Relaxed structures from a DFT study of a Si dangling bond (backed by two Si and one Ge, a centre of the Pb family) near the interface of SiO2 on Si0.75Ge0.25(001) strained to Si

They can include metastable forms and reference structures, such as a clean host or a free molecule. Learned potentials proposed many of the starting structures, and made any amorphous part.

A reaction's end (FGe20H6O69Si113, net moment 1 μB), relaxed in r2SCAN:
209
Lattice="10.8886 0 0 0 10.8886 0 0.5327 0.1803 30.2467" pbc="T T T"
O 8.339 2.706 0.241
O 2.826 8.194 0.151
Si 4.416 4.111 0.633
Si 1.67 7.097 0.593
Si 3.946 9.316 0.626
Si 1.292 1.276 0.707
Si 7.463 7.373 0.748
Si 9.153 9.099 0.736
Si 7.261 1.564 0.756
Si 9.456 3.773 0.831
Si 2.823 5.41 1.84
Si 5.592 8.198 1.932
Si 2.835 0.035 1.967
Si 5.694 2.765 2.048
Si 8.332 5.52 1.956
Si 0.105 8.198 1.958
Si 8.301 10.844 2.084
Si 0.056 2.601 2.175
Si 4.214 6.771 3.25
Si 4.225 1.399 3.318
Si 1.51 4.066 3.31
Si 1.478 9.548 3.336
Si 7.011 4.147 3.389
Si 9.709 6.801 3.366
Si 6.862 9.545 3.396
Si 9.62 1.27 3.512
Si 2.878 8.165 4.644
Si 2.884 2.755 4.7
Ge 0.147 5.405 4.75
Ge 5.542 5.442 4.734
Si 8.305 8.182 4.699
Si 8.318 2.75 4.771
Ge 0.131 10.814 4.833
Ge 5.518 10.903 4.777
Ge 1.526 1.392 6.138
Si 4.196 4.073 6.145
Ge 1.542 6.827 6.119
Ge 6.952 6.836 6.134
Si 4.163 9.492 6.127
Ge 6.937 1.403 6.166
Si 9.669 4.053 6.168
Si 9.616 9.471 6.18
Si 0.132 2.72 7.546
Si 5.55 2.749 7.536
Si 2.872 5.438 7.53
Si 8.307 5.424 7.509
Si 11.009 8.147 7.52
Si 5.548 8.184 7.518
Si 2.853 10.868 7.514
Si 8.298 10.879 7.536
Si 4.187 1.374 8.859
Si 9.644 1.364 8.904
Si 1.516 4.062 8.886
Si 6.95 4.076 8.882
Si 4.208 6.818 8.9
Si 9.655 6.783 8.87
Si 1.487 9.51 8.867
Si 6.918 9.528 8.883
Si 8.295 8.153 10.209
Si 2.88 2.726 10.262
Si 8.299 2.742 10.273
Ge 5.567 5.418 10.282
Ge 11.005 5.399 10.264
Si 2.852 8.194 10.258
Ge 5.527 10.905 10.258
Ge 11.008 10.855 10.277
Si 9.609 9.464 11.618
Ge 1.536 1.361 11.679
Ge 6.892 1.415 11.685
Si 4.215 4.045 11.693
Si 9.65 4.058 11.689
Ge 1.515 6.793 11.661
Ge 6.975 6.814 11.681
Si 4.163 9.56 11.666
Si 8.238 10.824 12.949
Si 11.027 2.713 13.034
Si 10.932 8.1 13
Si 5.552 8.231 12.98
Si 2.909 5.429 13.055
Si 8.328 5.42 13.092
Si 2.863 10.884 13.133
Si 5.532 2.755 13.166
Si 9.601 1.278 14.239
Si 1.414 9.422 14.315
Si 1.511 4.087 14.382
Si 4.28 6.872 14.361
Si 6.922 9.505 14.352
Si 6.966 4.121 14.495
Si 9.628 6.806 14.491
Si 4.14 1.429 14.562
Si 10.903 10.758 15.582
Si 8.335 2.613 15.684
Si 2.784 8.109 15.677
Ge 11.048 5.402 15.822
Ge 5.779 5.736 15.84
Si 8.26 8.245 15.795
Si 2.974 3.015 15.9
O 1.068 0.916 16.278
Ge 5.156 0.411 16.481
Si 10.02 3.603 16.964
Si 4.219 4.583 17.067
Si 1.808 6.531 17.118
Si 9.432 9.758 17.088
Si 7.308 1.167 17.227
Si 3.793 9.485 17.238
Si 0.779 2.023 17.429
O 2.257 2.703 17.404
H 4.431 1.338 17.52
Ge 6.94 7.198 17.489
O 3.045 5.59 17.651
O 8.368 10.883 17.656
F 2.603 10.145 18.116
O 5.064 3.932 18.299
H 9.576 3.986 18.316
O 1.116 7.188 18.436
O 10.019 8.965 18.397
O 6.979 2.061 18.556
Si 5.332 8.525 18.657
O 11.182 1.234 18.754
Si 6.354 3.435 19.133
O 7.54 4.543 19.192
O 9.597 6.446 19.214
Si 10.658 7.684 19.167
Si 8.011 6.087 19.404
O 5.901 9.858 19.461
O 4.85 7.48 19.835
Si 10.921 1.264 20.345
O 5.824 3.171 20.619
O 9.333 1.199 20.719
O 11.079 8.167 20.651
O 0.664 2.641 20.875
O 4.662 0.825 21.024
O 7.733 6.406 20.986
Si 5.635 10.43 20.962
O 0.71 10.814 20.973
O 3.248 2.991 21.258
Si 4.594 7.681 21.428
Si 4.713 2.38 21.475
O 1.588 4.999 21.627
Si 10.953 9.467 21.604
O 7.048 10.898 21.562
O 3.061 7.285 21.744
Si 8.602 0.264 21.835
Si 1.766 3.377 21.788
O 4.929 9.227 21.798
O 9.368 9.726 21.851
O 5.541 6.716 22.305
Si 7.046 6.151 22.439
Si 2.333 6.091 22.559
O 7.026 4.582 22.874
O 5.221 2.566 23.005
O 0.798 9.188 23.007
O 8.741 0.971 23.274
O 1.482 2.858 23.29
O 3.469 5.25 23.35
O 7.777 6.995 23.611
O 1.344 6.715 23.666
Si 6.229 3.532 23.832
H 1.958 3.243 24.033
Si 0.697 8.098 24.191
O 10.062 7.797 24.557
Si 8.096 1.218 24.726
O 7.222 2.58 24.679
O 5.367 4.403 24.893
Si 3.931 5.131 24.884
Si 8.622 7.246 24.964
O 7.189 10.812 25.145
O 2.774 4.198 25.545
O 1.44 8.664 25.489
O 4.033 6.586 25.567
O 9.327 1.44 25.751
O 8.75 5.83 25.758
O 7.967 8.38 25.926
O 5.447 8.833 25.939
Si 6.888 9.568 26.15
H 2.877 10.643 26.14
O 0.767 2.694 26.377
Si 4.551 7.672 26.653
Si 2.182 9.469 26.676
Si 2.041 3.572 26.84
Si 10.166 2.241 26.867
O 9.372 3.618 27.217
Si 8.979 5.195 27.229
O 3.272 8.422 27.307
O 3.111 2.623 27.587
O 5.28 4.164 27.65
O 6.925 10.195 27.649
O 1.627 4.797 27.8
O 5.416 6.844 27.756
O 1.098 9.965 27.774
O 10.181 6.04 27.945
O 5.373 1.459 27.964
O 10.362 1.201 28.102
O 7.605 5.355 28.057
Si 4.567 2.829 28.25
Si 6.024 5.452 28.326
Si 6.155 0.247 28.716
Si 0.589 5.539 28.786
Si 11.031 10.776 28.795
O 9.921 9.755 29.405
O 1.394 6.743 29.504
O 5.104 10.211 29.535
H 7.712 7.321 29.559
O 7.226 0.949 29.694
O 4.427 3.121 29.84
O 10.94 4.457 29.852
O 5.768 5.372 29.933
H 2.35 2.408 29.974
O 0.97 0.344 30.102

A reaction's end (FGe20H6O69Si113, net moment 1 μB), relaxed in r2SCAN:
209
Lattice="10.8886 0 0 0 10.8886 0 0.5327 0.1803 30.2467" pbc="T T T"
O 2.83 8.189 0.149
O 8.343 2.702 0.243
Si 4.418 4.11 0.627
Si 1.672 7.093 0.59
Si 3.95 9.312 0.626
Si 1.295 1.274 0.703
Si 9.157 9.096 0.74
Si 7.264 1.559 0.755
Si 9.457 3.771 0.832
Si 7.467 7.37 0.752
Si 2.828 5.408 1.84
Si 5.596 8.196 1.937
Si 2.84 0.034 1.963
Si 5.697 2.764 2.044
Si 8.336 5.518 1.961
Si 0.111 8.196 1.959
Si 8.306 10.843 2.088
Si 0.061 2.6 2.174
Si 4.229 1.398 3.317
Si 1.517 4.064 3.313
Si 4.22 6.768 3.253
Si 1.485 9.547 3.335
Si 7.014 4.144 3.39
Si 9.715 6.8 3.369
Si 6.867 9.544 3.402
Si 9.627 1.269 3.514
Si 2.886 8.167 4.645
Si 2.892 2.754 4.705
Ge 5.55 5.44 4.738
Si 8.313 8.181 4.705
Si 8.326 2.75 4.773
Ge 0.155 5.405 4.753
Ge 0.141 10.813 4.835
Ge 5.523 10.906 4.781
Ge 1.536 1.389 6.144
Ge 1.551 6.83 6.121
Ge 6.961 6.833 6.139
Si 4.169 9.495 6.132
Ge 6.944 1.405 6.169
Si 4.207 4.072 6.152
Si 9.677 4.053 6.172
Si 9.627 9.47 6.186
Si 0.142 2.72 7.549
Si 5.564 2.751 7.547
Si 2.884 5.444 7.532
Si 8.319 5.423 7.518
Si 0.132 8.145 7.528
Si 5.559 8.188 7.519
Si 2.862 10.868 7.527
Si 8.309 10.882 7.538
Si 4.204 1.374 8.871
Si 9.651 1.368 8.911
Si 1.528 4.066 8.882
Si 6.965 4.078 8.899
Si 4.22 6.827 8.903
Si 9.669 6.78 8.88
Si 1.493 9.51 8.882
Si 6.933 9.529 8.883
Si 8.31 8.156 10.211
Si 2.897 2.741 10.259
Si 8.316 2.742 10.296
Ge 5.585 5.434 10.287
Ge 11.017 5.386 10.273
Si 2.867 8.196 10.27
Ge 5.552 10.905 10.267
Ge 11.008 10.858 10.287
Si 9.605 9.471 11.634
Ge 1.537 1.385 11.663
Ge 6.914 1.411 11.713
Si 9.671 4.048 11.722
Si 4.231 4.063 11.692
Ge 1.532 6.78 11.663
Ge 6.992 6.826 11.69
Si 4.188 9.564 11.675
Si 10.948 8.099 12.982
Si 5.573 8.228 12.995
Si 8.255 10.821 13
Si 11.045 2.69 13.076
Si 2.924 5.425 13.07
Si 8.344 5.429 13.101
Si 2.881 10.93 13.098
Si 5.549 2.777 13.164
Si 1.459 9.436 14.238
Si 9.639 1.242 14.302
Si 1.559 4.057 14.411
Si 4.295 6.873 14.372
Si 6.891 9.527 14.424
Si 6.993 4.118 14.508
Si 9.664 6.809 14.491
Si 4.178 1.431 14.564
Si 8.394 2.631 15.711
Si 2.805 8.161 15.655
Ge 11.085 5.412 15.811
Si 8.287 8.222 15.8
Si 10.998 10.59 15.753
Ge 5.78 5.722 15.85
Ge 5.569 10.91 15.889
Si 3.02 2.988 15.964
O 1.011 0.991 16.218
H 0.694 9.5 16.744
Si 10.061 3.642 17
Si 7.249 1.183 17.15
Si 4.18 4.639 17.107
Si 1.782 6.618 17.099
Si 3.97 9.581 17.077
Si 9.328 9.769 17.184
Si 0.789 2.028 17.44
O 2.298 2.644 17.455
Ge 6.954 7.173 17.496
O 3.001 5.66 17.644
O 8.273 10.91 17.711
F 2.986 10.585 17.873
H 9.61 4.029 18.346
O 6.719 2.051 18.423
O 4.966 4.05 18.407
O 1.045 7.284 18.393
O 9.839 8.973 18.527
Si 5.345 8.547 18.618
O 11.169 1.185 18.73
Si 6.272 3.437 19.125
O 7.518 4.483 19.169
O 9.589 6.401 19.218
Si 10.592 7.688 19.191
Si 8.003 6.028 19.396
O 5.902 9.86 19.453
O 4.784 7.509 19.769
Si 10.914 1.228 20.324
O 5.826 3.113 20.627
O 9.326 1.174 20.705
O 11.048 8.133 20.678
O 0.668 2.606 20.844
O 4.64 0.787 21.044
O 7.734 6.344 20.98
Si 5.629 10.407 20.96
O 0.701 10.779 20.957
O 3.244 2.967 21.261
Si 4.566 7.659 21.375
Si 4.701 2.343 21.487
O 1.576 4.971 21.609
Si 10.941 9.447 21.618
O 7.039 10.881 21.563
O 3.035 7.262 21.709
Si 8.592 0.257 21.836
Si 1.755 3.349 21.772
O 4.932 9.188 21.783
O 9.362 9.722 21.882
O 5.511 6.663 22.218
Si 7.013 6.111 22.419
Si 2.317 6.071 22.536
O 6.998 4.549 22.869
O 5.204 2.531 23.018
O 0.802 9.178 23.015
O 8.723 0.99 23.263
O 1.454 2.834 23.272
O 3.456 5.241 23.335
O 1.327 6.693 23.644
O 7.7 6.968 23.609
Si 6.206 3.507 23.84
H 1.916 3.227 24.019
Si 0.667 8.066 24.177
O 10.016 7.763 24.475
Si 8.089 1.214 24.724
O 7.203 2.569 24.697
O 5.343 4.388 24.89
Si 3.912 5.126 24.871
Si 8.588 7.224 24.937
O 7.193 10.799 25.136
O 2.75 4.201 25.535
O 4.027 6.584 25.547
O 1.365 8.599 25.515
O 9.325 1.436 25.744
O 8.744 5.818 25.743
O 7.961 8.365 25.911
O 5.442 8.829 25.936
Si 6.886 9.557 26.143
H 2.82 10.598 26.063
O 0.762 2.689 26.38
Si 4.541 7.666 26.64
Si 2.145 9.438 26.655
Si 2.037 3.568 26.838
Si 10.159 2.236 26.866
O 9.362 3.612 27.213
Si 8.976 5.192 27.219
O 3.256 8.414 27.285
O 3.117 2.62 27.572
O 5.29 4.155 27.644
O 6.929 10.188 27.642
O 5.401 6.835 27.745
O 1.631 4.79 27.805
O 1.093 9.964 27.77
O 10.184 6.034 27.929
O 5.374 1.45 27.965
O 7.604 5.365 28.047
O 10.352 1.195 28.1
Si 4.571 2.823 28.245
Si 6.022 5.45 28.318
Si 6.161 0.239 28.713
Si 0.587 5.537 28.782
Si 11.028 10.774 28.794
O 9.922 9.752 29.408
O 1.391 6.741 29.502
O 5.114 10.2 29.533
H 7.716 7.318 29.564
O 7.232 0.943 29.692
O 4.426 3.12 29.833
O 10.933 4.459 29.848
O 5.767 5.371 29.925
H 2.35 2.408 29.969
O 0.971 0.345 30.097

A reaction's end (FGe20H6O69Si113, net moment 1 μB), relaxed in r2SCAN:
209
Lattice="10.8886 0 0 0 10.8886 0 0.5327 0.1803 30.2467" pbc="T T T"
O 2.823 8.2 0.148
O 8.336 2.713 0.245
Si 4.412 4.12 0.637
Si 1.664 7.106 0.591
Si 3.944 9.322 0.625
Si 1.291 1.286 0.71
Si 9.151 9.108 0.743
Si 7.258 1.57 0.76
Si 9.451 3.783 0.831
Si 7.462 7.381 0.755
Si 2.82 5.419 1.842
Si 5.59 8.207 1.936
Si 2.836 0.043 1.966
Si 8.331 5.528 1.963
Si 0.105 8.207 1.962
Si 5.693 2.774 2.051
Si 8.3 10.854 2.091
Si 0.056 2.614 2.174
Si 4.226 1.406 3.321
Si 1.512 4.075 3.315
Si 4.214 6.778 3.253
Si 1.48 9.556 3.339
Si 7.011 4.154 3.394
Si 9.711 6.809 3.371
Si 6.862 9.553 3.403
Si 9.624 1.281 3.514
Si 2.881 8.174 4.648
Si 2.887 2.763 4.705
Ge 5.544 5.45 4.738
Si 8.307 8.19 4.705
Si 8.323 2.758 4.775
Ge 0.151 5.414 4.755
Ge 0.135 10.823 4.836
Ge 5.519 10.913 4.783
Ge 1.532 1.397 6.145
Ge 1.548 6.836 6.125
Ge 6.956 6.842 6.14
Si 4.167 9.501 6.133
Ge 6.942 1.411 6.171
Si 4.202 4.08 6.151
Si 9.675 4.06 6.174
Si 9.621 9.479 6.185
Si 5.56 2.758 7.544
Si 2.881 5.447 7.536
Si 8.315 5.43 7.515
Si 5.555 8.195 7.522
Si 11.016 8.154 7.526
Si 2.858 10.873 7.524
Si 8.304 10.887 7.541
Si 0.139 2.726 7.552
Si 4.199 1.378 8.865
Si 9.651 1.37 8.911
Si 1.526 4.068 8.889
Si 6.962 4.084 8.894
Si 4.217 6.831 8.904
Si 9.663 6.79 8.876
Si 1.492 9.514 8.88
Si 6.928 9.535 8.89
Si 8.306 8.161 10.214
Si 2.894 2.735 10.263
Si 8.313 2.746 10.287
Ge 5.585 5.439 10.285
Ge 11.014 5.402 10.266
Si 2.861 8.199 10.271
Ge 5.538 10.91 10.268
Ge 11.011 10.859 10.288
Si 9.614 9.469 11.635
Ge 1.547 1.369 11.677
Ge 6.909 1.415 11.7
Si 4.233 4.062 11.683
Si 9.667 4.063 11.702
Ge 1.525 6.788 11.669
Ge 6.988 6.831 11.694
Si 4.177 9.566 11.679
Si 11.053 2.718 13.045
Si 10.946 8.098 13.004
Si 5.566 8.235 12.996
Si 8.25 10.823 12.977
Si 2.925 5.424 13.057
Si 8.345 5.43 13.096
Si 2.87 10.901 13.133
Si 5.55 2.782 13.156
Si 9.627 1.286 14.253
Si 1.43 9.424 14.31
Si 1.568 4.056 14.405
Si 4.276 6.876 14.363
Si 6.902 9.529 14.413
Si 6.985 4.135 14.504
Si 9.656 6.797 14.501
Si 4.199 1.419 14.554
Si 10.912 10.74 15.589
Si 8.385 2.647 15.698
Si 2.817 8.155 15.699
Ge 11.106 5.41 15.818
Ge 5.776 5.744 15.845
Si 8.271 8.215 15.806
Si 3.041 2.972 15.94
Ge 5.596 10.916 15.894
O 1.096 0.85 16.33
Si 10.091 3.609 16.976
Si 4.216 4.602 17.084
Si 1.826 6.577 17.129
Si 3.974 9.617 17.051
Si 9.422 9.751 17.09
Si 7.308 1.16 17.15
Si 0.83 1.996 17.443
O 2.333 2.619 17.441
Ge 6.92 7.201 17.504
O 3.035 5.601 17.656
O 8.383 10.907 17.653
H 9.664 3.97 18.342
O 5.019 3.973 18.354
O 1.104 7.2 18.449
O 10.008 8.973 18.416
O 6.816 2.013 18.453
Si 5.307 8.604 18.619
O 0.34 1.224 18.785
Si 6.325 3.408 19.111
O 7.547 4.482 19.149
O 9.583 6.421 19.176
Si 10.63 7.67 19.163
Si 8 6.039 19.376
O 5.923 9.883 19.465
O 4.763 7.549 19.762
F 2.803 9.751 19.866
H 2.117 10.258 20.278
Si 10.91 1.267 20.36
O 5.855 3.113 20.614
O 9.33 1.198 20.724
O 11.01 8.136 20.669
O 0.675 2.611 20.927
O 7.75 6.345 20.967
Si 5.615 10.43 20.964
O 0.692 10.772 20.964
O 4.624 0.812 21.058
O 3.262 3.009 21.239
Si 4.56 7.692 21.368
Si 4.716 2.371 21.479
O 1.58 4.99 21.645
Si 10.889 9.428 21.624
O 7.018 10.945 21.568
O 3.037 7.29 21.735
Si 8.569 0.286 21.845
Si 1.791 3.374 21.809
O 4.97 9.203 21.81
O 9.322 9.739 21.862
O 5.512 6.672 22.184
Si 7.013 6.13 22.401
Si 2.331 6.096 22.56
O 7.003 4.571 22.868
O 5.203 2.569 23.013
O 0.759 9.179 23.015
O 8.735 0.994 23.278
O 1.543 2.839 23.309
O 3.469 5.262 23.353
O 7.698 6.99 23.594
O 1.339 6.713 23.671
Si 6.212 3.533 23.84
H 1.997 3.249 24.054
Si 0.657 8.077 24.194
O 10.012 7.758 24.495
Si 8.087 1.228 24.734
O 7.207 2.585 24.689
O 5.356 4.407 24.902
Si 3.923 5.141 24.889
Si 8.57 7.233 24.935
O 7.184 10.818 25.141
O 2.761 4.211 25.547
O 1.357 8.642 25.515
O 4.028 6.598 25.565
O 8.712 5.827 25.743
O 9.321 1.448 25.755
O 7.946 8.38 25.903
O 5.43 8.85 25.95
Si 6.877 9.575 26.147
H 2.827 10.622 26.083
O 0.756 2.708 26.388
Si 4.535 7.684 26.656
Si 2.142 9.463 26.666
Si 2.034 3.583 26.847
Si 10.154 2.253 26.874
O 9.352 3.627 27.213
Si 8.963 5.206 27.22
O 3.243 8.427 27.294
O 3.109 2.633 27.585
O 6.927 10.205 27.645
O 5.277 4.174 27.653
O 1.627 4.81 27.806
O 5.396 6.855 27.762
O 1.088 9.986 27.777
O 10.177 6.049 27.919
O 5.37 1.466 27.967
O 10.347 1.215 28.11
O 7.596 5.377 28.057
Si 4.565 2.837 28.253
Si 6.014 5.465 28.33
Si 6.155 0.253 28.717
Si 0.576 5.554 28.78
Si 11.02 10.791 28.803
O 9.914 9.765 29.411
O 1.377 6.757 29.504
O 5.105 10.212 29.531
H 7.714 7.329 29.566
O 7.223 0.954 29.697
O 4.424 3.129 29.842
O 10.918 4.473 29.841
O 5.762 5.383 29.936
H 2.349 2.414 29.971
O 0.961 0.358 30.108

A reaction's end (FGe20H6O69Si113, net moment 1 μB), relaxed in r2SCAN:
209
Lattice="10.8886 0 0 0 10.8886 0 0.5327 0.1803 30.2467" pbc="T T T"
O 8.323 2.709 0.247
O 2.812 8.193 0.158
Si 4.4 4.108 0.637
Si 1.656 7.095 0.598
Si 3.929 9.315 0.639
Si 1.281 1.268 0.709
Si 9.14 9.1 0.742
Si 7.245 1.566 0.762
Si 9.444 3.772 0.835
Si 7.451 7.373 0.753
Si 2.811 5.409 1.845
Si 5.58 8.197 1.939
Si 2.822 0.035 1.978
Si 8.321 5.52 1.962
Si 0.092 8.199 1.964
Si 5.679 2.767 2.056
Si 8.287 10.846 2.089
Si 0.043 2.596 2.174
Si 4.211 1.402 3.328
Si 1.496 4.064 3.311
Si 4.202 6.77 3.255
Si 1.464 9.549 3.345
Si 6.998 4.149 3.395
Si 9.697 6.803 3.373
Si 6.849 9.546 3.403
Si 9.607 1.271 3.516
Si 2.868 8.166 4.649
Si 2.868 2.76 4.708
Ge 5.531 5.444 4.741
Si 8.294 8.184 4.707
Si 8.307 2.751 4.774
Ge 0.137 5.405 4.753
Ge 0.118 10.817 4.84
Ge 5.506 10.905 4.784
Ge 1.511 1.397 6.148
Ge 1.534 6.827 6.122
Ge 6.941 6.838 6.142
Si 4.152 9.495 6.133
Ge 6.927 1.405 6.169
Si 4.183 4.078 6.153
Si 9.659 4.055 6.171
Si 9.604 9.474 6.189
Si 5.539 2.75 7.537
Si 2.865 5.448 7.541
Si 8.3 5.424 7.512
Si 11.003 8.148 7.522
Si 5.54 8.192 7.526
Si 2.841 10.872 7.518
Si 8.286 10.883 7.544
Si 11.005 2.725 7.558
Si 4.183 1.371 8.862
Si 9.624 1.368 8.918
Si 1.507 4.068 8.891
Si 6.939 4.077 8.882
Si 4.202 6.834 8.913
Si 9.65 6.786 8.87
Si 1.477 9.514 8.872
Si 6.911 9.533 8.896
Si 8.297 8.157 10.211
Si 2.878 2.729 10.256
Si 8.266 2.737 10.29
Ge 5.575 5.431 10.279
Ge 10.999 5.407 10.269
Si 2.853 8.221 10.274
Ge 5.517 10.906 10.276
Ge 10.993 10.852 10.28
Si 9.597 9.471 11.634
Ge 1.532 1.357 11.663
Ge 6.86 1.413 11.728
Si 4.218 4.055 11.671
Si 9.627 4.068 11.677
Ge 1.505 6.817 11.66
Ge 6.977 6.826 11.684
Si 4.162 9.58 11.71
Si 11.014 2.706 12.992
Si 2.919 5.435 13.02
Si 10.939 8.12 13.018
Si 5.564 8.223 12.997
Si 8.222 10.809 12.976
Si 8.332 5.434 13.096
Si 5.485 2.777 13.194
Si 2.843 10.923 13.17
Si 9.615 1.273 14.224
Si 1.516 4.078 14.268
Si 1.422 9.437 14.349
Si 4.281 6.85 14.355
Si 6.91 9.491 14.427
Si 6.963 4.124 14.483
Si 9.668 6.793 14.499
Si 4.114 1.455 14.642
Si 8.372 2.642 15.648
Si 10.916 10.792 15.61
Si 2.823 8.115 15.68
Ge 11.142 5.376 15.789
Ge 5.753 5.694 15.847
Si 8.303 8.204 15.84
Ge 5.599 10.893 15.879
O 1.047 1.003 16.283
Si 3.54 2.479 16.801
Si 10.027 3.652 16.936
Si 7.303 1.189 17.127
Si 1.842 6.543 17.117
Si 4.006 9.533 17.078
Si 9.429 9.789 17.12
Si 4.306 4.602 17.278
Si 0.705 2.043 17.481
Ge 6.975 7.117 17.524
H 4.376 1.583 17.646
O 2.171 2.674 17.717
O 3.041 5.576 17.672
O 8.352 10.924 17.661
F 2.912 10.436 17.861
H 9.55 4.103 18.248
O 6.822 2.138 18.371
O 1.117 7.229 18.403
O 10.01 8.999 18.439
O 5.225 4.341 18.61
Si 5.38 8.528 18.639
O 11.012 1.181 18.73
Si 6.439 3.464 19.218
O 9.637 6.458 19.248
Si 10.675 7.711 19.175
O 7.727 4.443 19.378
Si 8.075 6.036 19.466
O 5.919 9.848 19.481
O 4.77 7.51 19.778
Si 10.879 1.254 20.336
O 5.936 2.982 20.656
O 11.115 8.177 20.658
O 9.309 1.219 20.779
O 0.702 2.62 20.793
O 7.769 6.425 21.028
Si 5.632 10.387 20.992
O 0.697 10.82 20.969
O 4.622 0.752 21.088
O 3.301 2.995 21.183
Si 4.561 7.644 21.385
Si 4.727 2.319 21.486
O 1.597 4.966 21.591
Si 10.957 9.472 21.614
O 7.035 10.878 21.601
Si 1.806 3.346 21.717
O 3.029 7.267 21.724
O 4.95 9.162 21.812
Si 8.59 0.25 21.872
O 9.367 9.718 21.851
O 5.498 6.627 22.211
Si 7.012 6.126 22.439
Si 2.305 6.071 22.537
O 7.007 4.554 22.866
O 5.175 2.554 23.028
O 0.793 9.195 23.023
O 1.538 2.789 23.21
O 8.735 0.935 23.319
O 3.436 5.247 23.351
O 1.287 6.691 23.621
O 7.652 6.982 23.655
Si 6.201 3.519 23.836
H 1.992 3.18 23.964
Si 0.643 8.068 24.169
O 9.988 7.78 24.463
O 7.196 2.569 24.684
Si 8.068 1.207 24.755
O 5.347 4.408 24.889
Si 3.905 5.125 24.882
Si 8.571 7.239 24.959
O 7.153 10.809 25.171
O 2.754 4.184 25.541
O 1.345 8.576 25.516
O 4.004 6.581 25.564
O 9.289 1.437 25.79
O 8.745 5.832 25.759
O 7.955 8.38 25.941
O 5.427 8.822 25.953
H 2.79 10.588 26.045
Si 6.865 9.558 26.17
O 0.741 2.689 26.377
Si 2.119 9.432 26.649
Si 4.518 7.665 26.655
Si 2.017 3.568 26.838
Si 10.144 2.245 26.888
O 9.356 3.626 27.232
Si 8.961 5.203 27.236
O 3.233 8.419 27.292
O 3.086 2.623 27.593
O 5.262 4.157 27.652
O 6.904 10.183 27.67
O 1.6 4.799 27.79
O 5.373 6.836 27.765
O 1.065 9.967 27.759
O 5.349 1.453 27.968
O 7.579 5.367 28.048
O 10.158 6.048 27.959
O 10.352 1.212 28.127
Si 4.545 2.824 28.254
Si 5.998 5.449 28.327
Si 6.134 0.246 28.727
Si 0.572 5.54 28.788
Si 11.018 10.775 28.799
O 9.906 9.757 29.411
O 1.383 6.739 29.507
O 5.083 10.215 29.549
H 7.699 7.32 29.565
O 7.205 0.956 29.7
O 4.411 3.117 29.844
O 10.927 4.455 29.854
O 5.754 5.366 29.935
H 2.337 2.402 29.976
O 0.975 0.326 30.101
